Relaxed structures: R-3m B6O(0001) on P42/mnm TiO2(101)

2 cells of B6O(0001) on 2 of TiO2(101), with [11-20] along [10-1]; the film is strained by +1.6% and −1.4% in the plane and +0.2% along its normal. The learned potential PET-MAD placed the film on the substrate, for up to three pairs of terminations. DFT then relaxed up to 6 Å on each side of the interface, with the rest of the substrate held and the rest of the film rigid, and the same atoms of each slab alone.

The interface (96 B, 80 O and 32 Ti atoms), relaxed in r2SCAN+rVV10:
208
Lattice="0 5.4581 0 -9.175 0 0 0 0 50.4" pbc="T T F"
O -8.214 1.795 7.645
O -3.626 1.795 7.645
O -7.845 4.523 7.646
O -3.257 4.523 7.646
Ti -8.947 0.342 8.45
Ti -4.359 0.342 8.45
Ti -7.109 3.07 8.45
Ti -2.522 3.07 8.45
O -5.978 1.435 9.09
O -1.391 1.435 9.09
O -5.492 4.165 9.091
O -0.904 4.165 9.091
O -8.252 0.213 10.123
O -3.664 0.213 10.123
O -7.805 2.943 10.123
O -3.218 2.943 10.123
Ti -6.774 1.361 10.803
Ti -2.187 1.361 10.803
Ti -4.694 4.089 10.801
Ti -0.107 4.089 10.801
O -5.501 2.569 11.592
O -0.913 2.569 11.592
O -5.969 5.298 11.592
O -1.381 5.298 11.592
O -7.771 1.347 12.56
O -3.183 1.347 12.56
O -8.284 4.076 12.562
O -3.697 4.076 12.562
Ti -4.588 2.554 13.329
Ti 0 2.554 13.329
Ti -6.881 5.283 13.329
Ti -2.294 5.283 13.329
O -5.485 0.998 14.085
O -0.898 0.998 14.085
O -5.983 3.727 14.085
O -1.396 3.727 14.085
O -8.277 2.507 15.058
O -3.689 2.507 15.058
O -7.779 5.237 15.058
O -3.192 5.237 15.058
Ti -4.588 0.952 15.814
Ti 0 0.952 15.814
Ti -6.881 3.681 15.814
Ti -2.294 3.681 15.814
O -5.983 2.125 16.571
O -1.396 2.125 16.571
O -5.485 4.854 16.571
O -0.898 4.854 16.571
O -8.277 0.905 17.544
O -3.689 0.905 17.544
O -7.779 3.634 17.544
O -3.192 3.634 17.544
Ti -6.881 2.078 18.3
Ti -2.294 2.078 18.3
Ti -4.588 4.807 18.3
Ti 0 4.807 18.3
O -5.983 0.522 19.056
O -1.396 0.522 19.056
O -5.485 3.251 19.056
O -0.898 3.251 19.056
O -7.779 2.032 20.029
O -3.192 2.032 20.029
O -8.277 4.761 20.029
O -3.689 4.761 20.029
Ti -6.881 0.476 20.786
Ti -2.294 0.476 20.786
Ti -4.588 3.205 20.786
Ti 0 3.205 20.786
O -5.511 1.65 21.609
O -0.907 1.637 21.581
O -5.957 4.379 21.593
O -1.404 4.362 21.591
O -3.251 0.427 22.539
O -8.229 3.152 22.536
O -7.799 0.401 22.553
O -3.683 3.126 22.558
Ti -9.092 1.616 23.173
Ti -2.412 4.348 23.19
Ti -4.65 1.574 23.305
Ti -6.812 4.342 23.28
O -1.004 0.081 24.053
O -5.911 2.83 24.116
O -1.309 2.82 24.067
O -5.546 0.096 24.151
O -8.26 1.444 25.068
O -3.599 1.496 25.133
O -7.895 4.216 25.087
O -3.262 4.197 25.104
Ti -2.217 2.659 25.572
Ti -0.099 5.363 25.564
Ti -6.993 2.624 25.69
Ti -4.531 5.372 25.875
O -5.837 1.275 26.671
O -1.212 1.337 26.651
O -5.653 4.048 26.699
O -1.128 4.038 26.678
B -1.648 0.837 27.894
B -6.163 1.794 27.941
B -7.665 2.715 27.939
B -6.132 3.589 27.94
B -1.634 4.554 27.893
B -3.202 5.429 27.923
O -3.616 2.695 28.723
O -8.213 5.434 28.661
B -7.508 1.285 28.948
B -7.495 4.127 28.941
B -2.932 1.386 28.959
B -5.059 2.689 29.005
B -2.932 4.006 28.954
B -0.491 5.431 28.97
B -5.888 1.25 29.627
B -1.303 1.406 29.595
B -8.31 2.708 29.567
B -1.304 3.994 29.596
B -5.881 4.14 29.627
B -3.727 5.425 29.611
O -0.604 2.701 29.822
O -5.184 5.425 29.903
B -1.092 5.428 30.645
B -2.619 0.867 30.664
B -7.228 1.801 30.656
B -5.691 2.696 30.657
B -7.224 3.602 30.656
B -2.619 4.529 30.662
B -7.714 0.867 31.984
B -3.124 1.803 31.984
B -4.66 2.698 31.989
B -3.122 3.594 31.984
B -7.713 4.533 31.984
B -0.07 5.428 31.985
O -0.554 2.697 32.817
O -5.141 5.426 32.817
B -4.445 1.272 33.041
B -9.027 1.393 33.043
B -2.018 2.701 33.042
B -9.033 4.001 33.041
B -4.44 4.122 33.043
B -6.606 5.431 33.042
B -2.838 1.275 33.691
B -7.42 1.396 33.69
B -5.256 2.698 33.686
B -7.426 4.004 33.691
B -2.832 4.125 33.69
B -0.668 5.427 33.686
O -6.721 2.7 33.913
O -2.134 5.429 33.913
B -4.152 1.801 34.75
B -2.622 2.698 34.747
B -8.74 4.53 34.75
B -7.21 5.427 34.747
B -8.739 0.867 34.751
B -4.151 3.596 34.751
B -4.653 0.868 36.073
B -0.067 1.801 36.074
B -1.595 2.699 36.079
B -0.066 3.597 36.073
B -4.654 4.53 36.074
B -6.183 5.428 36.079
O -6.671 2.697 36.91
O -2.083 5.426 36.91
B -1.387 1.272 37.134
B -5.969 1.393 37.136
B -8.135 2.701 37.135
B -5.974 4.001 37.134
B -1.382 4.122 37.136
B -3.548 5.431 37.135
B -8.955 1.275 37.784
B -4.362 1.396 37.783
B -2.198 2.698 37.779
B -4.368 4.004 37.784
B -8.949 4.125 37.783
B -6.785 5.427 37.779
O -3.663 2.7 38.006
O -8.251 5.429 38.006
B -5.68 0.867 38.844
B -1.094 1.801 38.843
B -8.739 2.698 38.84
B -1.093 3.596 38.844
B -5.681 4.53 38.843
B -4.151 5.427 38.84
B -1.59 0.858 40.147
B -6.178 1.81 40.147
B -6.178 3.587 40.147
B -1.59 4.539 40.147
B -7.697 2.699 40.152
B -3.11 5.428 40.152
O -3.602 2.697 40.894
O -8.189 5.426 40.894
B -7.501 1.254 41.184
B -2.911 1.411 41.183
B -5.042 2.699 41.178
B -2.913 3.983 41.184
B -7.498 4.14 41.183
B -0.454 5.428 41.178
B -5.868 1.256 41.845
B -1.28 1.414 41.845
B -8.324 2.698 41.833
B -1.28 3.985 41.845
B -5.868 4.143 41.845
B -3.736 5.427 41.833
O -0.591 2.698 42.051
O -5.178 5.427 42.051
B -2.568 0.784 42.798
B -7.153 1.883 42.796
B -5.743 2.698 42.791
B -7.155 3.513 42.798
B -2.565 4.612 42.796
B -1.156 5.427 42.791

The strained slab of R-3m B6O(0001) alone (96 B and 16 O atoms), relaxed in r2SCAN+rVV10:
112
Lattice="0 5.4581 0 -9.175 0 0 0 0 28" pbc="T T F"
B -1.661 0.794 6.569
B -6.248 1.875 6.569
B -7.704 2.699 6.561
B -6.248 3.523 6.569
B -1.661 4.604 6.569
B -3.116 5.428 6.561
O -3.645 2.699 7.325
O -8.233 5.428 7.325
B -7.54 1.268 7.532
B -2.953 1.401 7.532
B -5.098 2.699 7.545
B -2.953 3.998 7.532
B -7.541 4.13 7.532
B -0.511 5.428 7.545
B -5.914 1.263 8.188
B -1.327 1.406 8.189
B -8.359 2.699 8.191
B -1.327 3.992 8.188
B -5.915 4.135 8.189
B -3.772 5.428 8.191
O -0.636 2.699 8.453
O -5.224 5.428 8.453
B -2.648 0.862 9.247
B -7.236 1.807 9.247
B -5.708 2.699 9.245
B -7.236 3.591 9.247
B -2.648 4.536 9.247
B -1.12 5.428 9.245
B -7.728 0.864 10.569
B -3.141 1.803 10.57
B -4.674 2.697 10.576
B -3.14 3.593 10.569
B -7.729 4.532 10.57
B -0.086 5.426 10.576
O -0.569 2.696 11.404
O -5.156 5.425 11.404
B -4.46 1.27 11.628
B -9.042 1.392 11.63
B -2.033 2.7 11.629
B -9.047 3.999 11.628
B -4.455 4.121 11.63
B -6.621 5.429 11.629
B -2.853 1.274 12.278
B -7.435 1.395 12.277
B -5.271 2.696 12.273
B -7.441 4.003 12.278
B -2.847 4.124 12.277
B -0.683 5.425 12.273
O -6.736 2.699 12.5
O -2.149 5.428 12.5
B -8.753 0.866 13.338
B -4.167 1.799 13.337
B -2.637 2.697 13.334
B -4.166 3.595 13.338
B -8.755 4.528 13.337
B -7.224 5.426 13.334
B -4.668 0.867 14.66
B -0.082 1.8 14.661
B -1.61 2.698 14.666
B -0.08 3.596 14.66
B -4.669 4.529 14.661
B -6.198 5.427 14.666
O -6.686 2.696 15.497
O -2.098 5.425 15.497
B -1.401 1.27 15.721
B -5.984 1.392 15.723
B -8.15 2.7 15.722
B -5.989 3.999 15.721
B -1.397 4.121 15.723
B -3.562 5.429 15.722
B -8.97 1.274 16.371
B -4.376 1.395 16.37
B -2.212 2.696 16.366
B -4.383 4.003 16.371
B -8.964 4.124 16.37
B -6.8 5.425 16.366
O -3.678 2.699 16.593
O -8.265 5.428 16.593
B -5.695 0.866 17.431
B -1.109 1.799 17.43
B -8.754 2.697 17.427
B -1.108 3.595 17.431
B -5.696 4.528 17.43
B -4.166 5.426 17.427
B -1.605 0.857 18.734
B -6.193 1.809 18.734
B -7.712 2.698 18.739
B -6.193 3.586 18.734
B -1.605 4.538 18.734
B -3.124 5.427 18.739
O -3.616 2.695 19.481
O -8.204 5.425 19.481
B -7.516 1.253 19.771
B -2.926 1.409 19.77
B -5.056 2.697 19.766
B -2.928 3.982 19.771
B -7.513 4.138 19.77
B -0.469 5.426 19.766
B -5.882 1.254 20.432
B -1.295 1.412 20.432
B -8.339 2.696 20.42
B -1.295 3.983 20.432
B -5.882 4.141 20.432
B -3.751 5.425 20.42
O -0.606 2.697 20.639
O -5.193 5.426 20.639
B -2.582 0.783 21.386
B -7.168 1.881 21.384
B -5.758 2.697 21.379
B -7.17 3.512 21.386
B -2.58 4.61 21.384
B -1.171 5.426 21.379
